Relaxed surfaces of Ta2CSe (R-3m)

Miller indices refer to the conventional cell with roughly a = 3.2 Å, c = 43.2 Å. A slab's termination, or an adsorbate's site, needn't be the most stable one. Unless it was free, the lattice is the bulk crystal's, which may come from another functional.

A (20-25) slab (16 C, 16 Se and 32 Ta atoms), relaxed in r2SCAN:
64
Lattice="3.211 0 0 -1.6055 29.2462 0 0 0 25.5222" pbc="T T F"
Se 1.605 11.054 6.714
C 0 1.509 7.85
Ta 0 24.778 7.884
Ta 0 12.61 7.997
Se 0 19.109 8.023
Ta 1.605 2.581 8.367
Se 1.605 22.886 8.44
C 1.605 26.122 8.368
Ta 1.605 14.972 8.505
C 0 16.295 8.907
Ta 1.605 10.273 9.182
Ta 0 27.262 9.308
Se 1.605 4.858 9.479
Ta 1.605 17.762 9.479
Ta 0 0.521 9.664
C 0 11.614 9.868
Se 0 8.465 9.961
C 1.605 1.858 10.346
Ta 1.605 24.899 10.376
Ta 1.605 12.925 10.592
Ta 0 3.325 11.007
Ta 0 15.533 11.005
Se 1.605 19.858 11.023
C 0 26.328 11.194
C 1.605 16.865 11.643
Se 0 23.282 11.583
Ta 0 10.585 11.819
Ta 1.605 27.672 11.915
Ta 1.605 1.012 12.327
Ta 0 18.285 12.325
Se 0 5.461 12.489
C 1.605 12.025 12.54
C 0 2.378 12.982
Se 1.605 8.941 13.034
Ta 0 13.391 13.195
Ta 0 25.364 13.198
Ta 1.605 15.977 13.607
Ta 1.605 3.818 13.703
Se 0 20.367 13.939
C 1.605 26.784 13.879
C 0 17.321 14.328
Ta 1.605 11.078 14.515
Se 1.605 23.791 14.5
Ta 0 28.116 14.517
Ta 0 1.478 14.931
Ta 1.605 18.75 15.147
C 0 12.545 15.176
Se 1.605 5.937 15.562
C 1.605 2.789 15.654
Ta 1.605 13.881 15.858
Se 0 9.545 16.043
Ta 1.605 25.887 16.044
Ta 0 16.387 16.214
Ta 0 4.13 16.34
C 0 27.354 16.615
Ta 1.605 28.677 17.017
Se 1.605 20.763 17.083
Ta 0 11.822 17.155
C 1.605 17.527 17.154
Ta 1.605 1.793 17.525
Se 0 24.54 17.5
Ta 0 18.871 17.639
C 1.605 12.894 17.672
Se 0 3.349 18.808

A (1 0 -1 10) slab (10 C, 10 Se and 20 Ta atoms), relaxed in r2SCAN:
40
Lattice="3.211 0 0 0 17.1576 0 0 0 27.8286" pbc="T T F"
Se 0 4.067 7.15
Ta 1.605 3.485 9.036
C 0 1.921 9.168
Ta 1.605 0.566 9.3
C 1.605 13.848 9.291
Ta 0 12.418 9.363
Se 1.605 6.005 9.614
Ta 0 15.259 9.707
Se 1.605 10.892 10.606
Ta 0 2.075 11.386
C 1.605 3.528 11.41
Ta 0 5.079 11.443
Ta 1.605 13.489 11.62
C 0 15.12 11.818
Se 0 7.624 12.008
Ta 1.605 16.632 11.98
Se 0 12.467 13.357
Ta 1.605 3.561 13.613
C 0 5.055 13.693
Ta 1.605 6.653 13.795
Ta 0 15.012 14.034
C 1.605 16.61 14.136
Ta 0 0.946 14.216
Se 1.605 9.198 14.471
Ta 0 5.033 15.848
Se 1.605 14.041 15.821
C 1.605 6.545 16.011
Ta 0 8.176 16.209
C 0 0.979 16.419
Ta 1.605 2.432 16.442
Ta 1.605 16.585 16.386
Se 0 10.773 17.223
Ta 1.605 6.406 18.122
Se 0 15.66 18.214
Ta 0 3.941 18.529
C 0 7.816 18.537
Ta 1.605 9.247 18.466
C 1.605 2.586 18.66
Ta 0 1.022 18.792
Se 1.605 0.439 20.679

A (10-17) slab (10 C, 10 Se and 20 Ta atoms), relaxed in r2SCAN:
40
Lattice="3.211 0 0 -1.6055 15.8293 0 0 0 26.9923" pbc="T T F"
Se 0 4.489 7.068
Ta 1.605 11.279 7.976
C 0 12.705 8.113
Ta 1.605 0.709 8.686
Ta 1.605 14.041 8.729
C 0 2.069 8.753
Ta 1.605 3.635 8.849
Se 0 9.588 8.983
Se 1.605 6.043 9.785
Ta 0 12.011 10.363
C 1.605 13.596 10.798
Ta 0 1.9 10.97
C 1.605 3.334 11.204
Ta 0 15.068 11.179
Ta 0 4.865 11.461
Se 1.605 10.748 11.933
Se 0 7.302 12.39
Ta 1.605 13.167 12.975
C 0 14.734 13.309
Ta 1.605 3.048 13.388
Ta 0 0.371 13.605
C 0 4.515 13.684
Ta 1.605 6.082 14.017
Se 0 11.947 14.603
Se 1.605 8.501 15.059
Ta 0 14.384 15.531
C 0 0.086 15.789
Ta 0 4.18 15.813
Ta 1.605 1.519 16.022
C 1.605 5.652 16.194
Ta 0 7.238 16.629
Se 1.605 13.205 17.207
Se 0 9.661 18.009
Ta 1.605 15.614 18.143
C 1.605 1.351 18.239
Ta 0 2.71 18.306
Ta 1.605 5.208 18.263
C 0 6.544 18.88
Ta 1.605 7.97 19.016
Se 0 14.759 19.925

A (2 0 -2 11) slab (18 C, 18 Se and 36 Ta atoms), relaxed in r2SCAN:
72
Lattice="3.211 0 0 -1.6055 30.6239 0 0 0 27.3207" pbc="T T F"
Se 0 19.429 7.426
Ta 0 10.345 7.749
C 1.605 11.761 7.974
Se 1.605 8.59 8.643
Ta 0 13.055 8.677
Ta 1.605 15.551 8.796
Se 0 4.825 8.872
Ta 1.605 26.291 8.894
C 0 16.904 8.951
Ta 1.605 18.461 9.149
C 0 27.7 9.152
Se 0 24.513 9.745
Ta 1.605 28.982 9.88
Ta 1.605 0.864 10.065
C 0 2.223 10.243
Ta 1.605 10.924 10.175
Se 1.605 20.806 10.239
Ta 1.605 3.773 10.548
C 0 12.478 10.712
Ta 1.605 13.922 11.188
Ta 0 16.592 11.153
Ta 0 26.806 11.334
C 1.605 18.008 11.478
Se 1.605 6.097 11.725
Se 0 9.561 11.659
Ta 0 19.52 11.834
C 1.605 28.347 11.902
Ta 0 1.832 12.437
Ta 0 29.783 12.401
C 1.605 3.251 12.822
Se 1.605 25.41 12.791
Ta 0 11.907 12.857
Se 0 21.893 12.919
Ta 0 4.758 13.266
C 1.605 13.449 13.291
Ta 1.605 17.582 13.639
Ta 0 14.894 13.681
C 0 19.026 14.029
Ta 1.605 27.718 14.055
Se 1.605 10.583 14.401
Se 0 7.066 14.53
Ta 1.605 20.569 14.464
C 0 29.225 14.499
Ta 0 0.02 14.883
Ta 1.605 2.693 14.919
C 0 4.128 15.419
Ta 1.605 12.955 15.486
Se 0 26.378 15.596
Se 1.605 22.914 15.662
C 0 14.467 15.843
Ta 1.605 5.669 15.987
Ta 0 18.554 16.133
Ta 1.605 15.883 16.168
C 1.605 19.997 16.608
Ta 0 28.703 16.773
Se 0 11.67 17.082
Ta 0 21.552 17.145
C 1.605 30.253 17.078
Ta 1.605 0.988 17.255
Ta 0 3.494 17.441
Se 1.605 7.962 17.576
C 1.605 4.776 18.169
Ta 0 14.014 18.172
Ta 0 6.185 18.426
C 1.605 15.571 18.37
Se 1.605 27.65 18.449
Ta 0 16.924 18.525
Ta 1.605 19.421 18.644
Se 0 23.885 18.678
C 0 20.715 19.346
Ta 1.605 22.13 19.572
Se 1.605 13.047 19.894

A (10-14) slab (8 C, 8 Se and 16 Ta atoms), relaxed in r2SCAN:
32
Lattice="3.211 0 0 0 14.9068 0 0 0 25.6479" pbc="T T F"
Ta 0 10.687 7.7
C 1.605 12.076 8.054
Se 0 4.925 8.327
Se 1.605 8.852 8.42
Ta 0 13.303 8.872
Ta 1.605 0.886 9.234
C 0 2.229 9.508
Ta 1.605 3.754 9.922
Ta 1.605 11.03 10.168
C 0 12.528 10.844
Se 1.605 5.991 11.26
Ta 1.605 13.924 11.443
Se 0 9.532 11.521
Ta 0 1.683 11.669
C 1.605 3.072 12.152
Ta 0 4.545 12.703
Ta 0 11.745 12.945
C 1.605 13.218 13.496
Ta 0 14.607 13.979
Se 0 6.758 14.127
Ta 1.605 2.366 14.205
Se 1.605 10.299 14.388
C 0 3.763 14.804
Ta 1.605 5.26 15.48
Ta 1.605 12.536 15.726
C 0 14.061 16.14
Ta 1.605 0.498 16.414
Ta 0 2.987 16.776
Se 1.605 7.438 17.228
Se 0 11.365 17.321
C 1.605 4.214 17.594
Ta 0 5.603 17.948
